Relaxed crystal structures

RbVP2S7 (C2), relaxed in r2SCAN:
{"group": "C2", "cell": {"a": 8.626, "b": 9.688, "c": 6.616, "beta": 97.6}, "sites": [["Rb", "2a", 0, 0, 0], ["V", "2b", 0, 0.3853, 0.5], ["P", "4c", 0.1986, 0.7404, 0.5822], ["S", "2b", 0, 0.8722, 0.5], ["S", "4c", 0.1351, 0.5678, 0.7194], ["S", "4c", 0.1619, 0.3591, 0.2201], ["S", "4c", 0.189, 0.224, 0.668]]}

RbV2OTe2 (P4/mmm), relaxed in r2SCAN:
{"group": "P4/mmm", "cell": {"a": 4.098, "c": 8.475}, "sites": [["Rb", "1b", 0, 0, 0.5], ["V", "2f", 0, 0.5, 0], ["Te", "2h", 0.5, 0.5, 0.2284], ["O", "1a", 0, 0, 0]]}

RbV2HTe2 (P4/mmm), relaxed in r2SCAN:
{"group": "P4/mmm", "cell": {"a": 4.127, "c": 8.394}, "sites": [["Rb", "1b", 0, 0, 0.5], ["V", "2f", 0, 0.5, 0], ["Te", "2h", 0.5, 0.5, 0.2265], ["H", "1a", 0, 0, 0]]}

RbV2HSe2 (P4/mmm), relaxed in r2SCAN:
{"group": "P4/mmm", "cell": {"a": 3.959, "c": 7.688}, "sites": [["Rb", "1b", 0, 0, 0.5], ["V", "2f", 0, 0.5, 0], ["Se", "2h", 0.5, 0.5, 0.2241], ["H", "1a", 0, 0, 0]]}

RbV2HS2 (P4/mmm), relaxed in r2SCAN:
{"group": "P4/mmm", "cell": {"a": 3.856, "c": 7.333}, "sites": [["Rb", "1b", 0, 0, 0.5], ["V", "2f", 0, 0.5, 0], ["S", "2h", 0.5, 0.5, 0.2184], ["H", "1a", 0, 0, 0]]}

RbV2S2F (P4/mmm), relaxed in r2SCAN:
{"group": "P4/mmm", "cell": {"a": 4.083, "c": 7.254}, "sites": [["Rb", "1b", 0, 0, 0.5], ["V", "2f", 0, 0.5, 0], ["S", "2h", 0.5, 0.5, 0.2177], ["F", "1a", 0, 0, 0]]}

Rb2V2OS2 (I4/mmm), relaxed in r2SCAN:
{"group": "I4/mmm", "cell": {"a": 4.169, "c": 16.544}, "sites": [["Rb", "4e", 0, 0, 0.1733], ["V", "4c", 0, 0.5, 0], ["S", "4e", 0, 0, 0.4024], ["O", "2a", 0, 0, 0]]}

RbVI3 (P63/mmc), relaxed in r2SCAN:
{"group": "P6_3/mmc", "cell": {"a": 8.122, "c": 6.772}, "sites": [["Rb", "2d", "1/3", "2/3", 0.75], ["V", "2a", 0, 0, 0], ["I", "6h", 0.1632, 0.3264, 0.25]]}
